Relaxed structures: P63/mmc Dy(10-10) on Cmcm ZrGe2(010)

3 cells of Dy(10-10) on 4 of ZrGe2(010), with [0001] along [101]; the film is strained by −1.2% and −3.9% in the plane and +1.5% along its normal. The learned potential PET-MAD placed the film on the substrate, for up to three pairs of terminations. DFT then relaxed up to 6 Å on each side of the interface, with the rest of the substrate held and the rest of the film rigid, and the same atoms of each slab alone.

The interface (Dy24Ge32Zr16), relaxed in r2SCAN+rVV10:
72
Lattice="3.7623 3.81 0 -7.5247 7.62 0 0 0 38.4" pbc="T T F"
Ge 0.941 1.902 6.556
Ge -2.821 5.712 6.556
Ge 0.941 5.712 6.556
Ge -2.821 9.522 6.556
Zr -0.942 3.808 6.652
Zr 2.82 3.808 6.652
Zr -4.705 7.618 6.652
Zr -0.943 7.618 6.652
Ge -0.942 1.903 8.678
Ge -4.705 5.713 8.678
Ge -0.942 5.713 8.678
Ge -4.705 9.523 8.678
Zr -2.822 3.807 9.481
Zr 0.94 3.807 9.481
Zr -6.584 7.617 9.481
Zr -2.822 7.617 9.481
Ge 0.941 1.905 11.633
Ge -0.941 3.81 11.643
Ge 2.822 3.81 11.643
Ge -2.822 5.715 11.633
Ge 0.941 5.715 11.633
Ge -4.703 7.62 11.643
Ge -0.941 7.62 11.643
Ge -2.822 9.525 11.633
Zr -0.941 1.905 13.822
Zr -4.703 5.715 13.822
Zr -0.941 5.715 13.822
Zr -4.703 9.525 13.822
Ge -2.822 3.81 14.547
Ge 0.941 3.81 14.547
Ge -6.584 7.62 14.547
Ge -2.822 7.62 14.547
Ge -0.941 3.81 16.346
Ge 2.811 3.819 16.335
Ge -4.703 7.62 16.291
Ge -0.929 7.61 16.335
Zr -2.822 9.525 16.925
Zr 0.936 1.906 17.02
Zr -2.818 5.714 17.02
Zr 0.941 5.715 17.198
Ge -4.713 5.778 19.169
Ge -6.526 7.602 19.159
Ge -2.88 7.637 19.159
Ge -4.693 9.462 19.17
Ge -0.814 1.852 19.317
Ge 0.987 3.686 19.32
Ge -2.868 3.934 19.32
Ge -1.067 5.767 19.317
Dy 0.941 5.714 21.371
Dy 3.286 3.342 21.537
Dy -1.405 8.087 21.536
Dy -4.703 7.619 21.737
Dy 0.313 2.543 22.181
Dy -2.193 5.074 22.182
Dy -2.825 9.522 24.282
Dy 2.167 4.468 24.423
Dy -0.291 6.957 24.423
Dy -3.463 6.356 25.218
Dy -5.948 8.878 25.219
Dy -0.943 3.807 25.292
Dy 0.938 5.712 27.437
Dy -1.57 8.252 27.437
Dy -4.078 10.792 27.437
Dy 0.31 2.537 28.562
Dy -2.198 5.077 28.562
Dy -4.706 7.617 28.562
Dy 2.19 4.444 30.534
Dy -0.318 6.984 30.534
Dy -2.826 9.524 30.534
Dy -0.941 3.808 31.712
Dy -3.449 6.348 31.712
Dy -5.957 8.888 31.712

The strained slab of P63/mmc Dy(10-10) alone (Dy24), relaxed in r2SCAN+rVV10:
24
Lattice="3.7623 3.81 0 -7.5247 7.62 0 0 0 24" pbc="T T F"
Dy 0.936 5.71 6.751
Dy -1.572 8.25 6.751
Dy -4.081 10.79 6.751
Dy 0.309 2.535 7.957
Dy -2.2 5.075 7.957
Dy -4.708 7.615 7.957
Dy 2.19 4.44 9.793
Dy -0.318 6.98 9.793
Dy -2.826 9.52 9.793
Dy -0.945 3.805 10.96
Dy -3.454 6.345 10.96
Dy -5.962 8.885 10.96
Dy 0.934 5.712 13.079
Dy -1.574 8.252 13.079
Dy -4.082 10.792 13.079
Dy 0.306 2.537 14.204
Dy -2.202 5.077 14.204
Dy -4.711 7.617 14.204
Dy 2.186 4.444 16.176
Dy -0.322 6.984 16.176
Dy -2.831 9.524 16.176
Dy -0.945 3.808 17.353
Dy -3.453 6.348 17.353
Dy -5.961 8.888 17.353

The interface (Dy24Ge32Zr16), relaxed in r2SCAN+rVV10:
72
Lattice="3.7623 3.81 0 -7.5247 7.62 0 0 0 40.32" pbc="T T F"
Ge -0.941 1.904 7.147
Ge -4.704 5.714 7.147
Ge -0.941 5.714 7.147
Ge -4.704 9.524 7.147
Zr -2.824 3.809 7.824
Zr 0.938 3.809 7.824
Zr -6.587 7.619 7.824
Zr -2.824 7.619 7.824
Ge 0.943 1.905 9.973
Ge -0.939 3.81 9.988
Ge 2.824 3.81 9.988
Ge -2.819 5.715 9.973
Ge 0.943 5.715 9.973
Ge -4.701 7.62 9.988
Ge -0.939 7.62 9.988
Ge -2.819 9.525 9.973
Zr -0.941 1.905 12.181
Zr -4.703 5.715 12.181
Zr -0.941 5.715 12.181
Zr -4.703 9.525 12.181
Ge -2.822 3.81 12.906
Ge 0.941 3.81 12.906
Ge -6.584 7.62 12.906
Ge -2.822 7.62 12.906
Ge -0.941 3.81 14.653
Ge 2.822 3.81 14.653
Ge -4.703 7.62 14.653
Ge -0.941 7.62 14.653
Zr 0.941 1.905 15.379
Zr -2.822 5.715 15.379
Zr 0.941 5.715 15.379
Zr -2.822 9.525 15.379
Ge -0.948 1.902 17.618
Ge -2.802 3.819 17.568
Ge 0.934 3.808 17.602
Ge -4.705 5.73 17.56
Ge -0.938 5.71 17.596
Ge -6.603 7.613 17.597
Ge -2.836 7.62 17.575
Ge -4.715 9.522 17.612
Zr -0.936 7.684 19.658
Zr -0.939 3.812 19.802
Zr 2.797 3.812 19.798
Zr -4.709 7.562 19.755
Ge 0.952 1.858 20.723
Ge 0.829 5.789 20.733
Ge -2.943 9.336 20.793
Ge -2.517 5.985 20.944
Dy -3.736 4.344 22.651
Dy -6.087 7.3 22.736
Dy -1.05 2.007 22.82
Dy 2.167 2.696 23.402
Dy -0.603 5.144 23.442
Dy -3.002 7.689 23.479
Dy 0.16 0.741 25.703
Dy -2.433 3.276 25.682
Dy -4.885 5.795 25.672
Dy 0.75 3.9 26.577
Dy -1.753 6.446 26.648
Dy -4.266 8.98 26.634
Dy -1.131 1.999 28.77
Dy -3.64 4.539 28.77
Dy -6.148 7.079 28.77
Dy 2.003 2.634 29.895
Dy -0.506 5.174 29.895
Dy -3.014 7.714 29.895
Dy 0.12 0.731 31.867
Dy -2.388 3.271 31.867
Dy -4.896 5.811 31.867
Dy 0.752 3.905 33.044
Dy -1.756 6.445 33.044
Dy -4.264 8.985 33.044

The interface (Dy24Ge32Zr16), relaxed in r2SCAN+rVV10:
72
Lattice="3.7623 3.81 0 -7.5247 7.62 0 0 0 40.32" pbc="T T F"
Ge 0.939 1.903 7.105
Ge -0.938 3.814 7.13
Ge 2.824 3.814 7.13
Ge -2.823 5.713 7.105
Ge 0.939 5.713 7.105
Ge -4.7 7.624 7.13
Ge -0.938 7.624 7.13
Ge -2.823 9.523 7.105
Zr -0.943 1.9 9.417
Zr -4.705 5.71 9.417
Zr -0.943 5.71 9.417
Zr -4.705 9.52 9.417
Ge -2.823 3.805 9.906
Ge 0.939 3.805 9.906
Ge -6.586 7.615 9.906
Ge -2.823 7.615 9.906
Ge -0.941 3.81 11.758
Ge 2.822 3.81 11.758
Ge -4.703 7.62 11.758
Ge -0.941 7.62 11.758
Zr 0.941 1.905 12.483
Zr -2.822 5.715 12.483
Zr 0.941 5.715 12.483
Zr -2.822 9.525 12.483
Ge -0.941 1.905 14.672
Ge -2.822 3.81 14.662
Ge 0.941 3.81 14.662
Ge -4.703 5.715 14.672
Ge -0.941 5.715 14.672
Ge -6.584 7.62 14.662
Ge -2.822 7.62 14.662
Ge -4.703 9.525 14.672
Zr -0.938 3.705 16.843
Zr 2.817 3.902 16.849
Zr -4.705 7.532 16.848
Zr -0.947 7.729 16.842
Ge -2.662 5.745 17.71
Ge 0.775 5.691 17.71
Ge 1.087 1.934 17.765
Ge -2.976 9.498 17.759
Ge -0.959 1.886 19.269
Ge -4.697 5.744 19.263
Zr -6.6 7.614 19.747
Zr -2.832 3.814 19.756
Zr 0.96 3.771 20.005
Zr -2.855 7.671 20.003
Ge -0.949 5.718 20.271
Ge -4.71 9.537 21.149
Dy -1.431 2.421 22.257
Dy -4.245 5.251 22.253
Dy -6.595 7.661 22.767
Dy -0.96 5.744 23.184
Dy 1.512 3.246 23.579
Dy -3.419 8.24 23.582
Dy -2.848 3.846 25.331
Dy -0.355 1.321 25.585
Dy -5.335 6.37 25.59
Dy 0.25 4.514 26.555
Dy -2.178 6.983 26.561
Dy -4.727 9.559 26.587
Dy -1.593 2.576 28.696
Dy -4.101 5.116 28.696
Dy -6.609 7.656 28.696
Dy 1.541 3.21 29.821
Dy -0.967 5.75 29.821
Dy -3.475 8.29 29.821
Dy -0.341 1.307 31.793
Dy -2.849 3.847 31.793
Dy -5.358 6.387 31.793
Dy 0.29 4.482 32.971
Dy -2.218 7.022 32.971
Dy -4.726 9.562 32.971
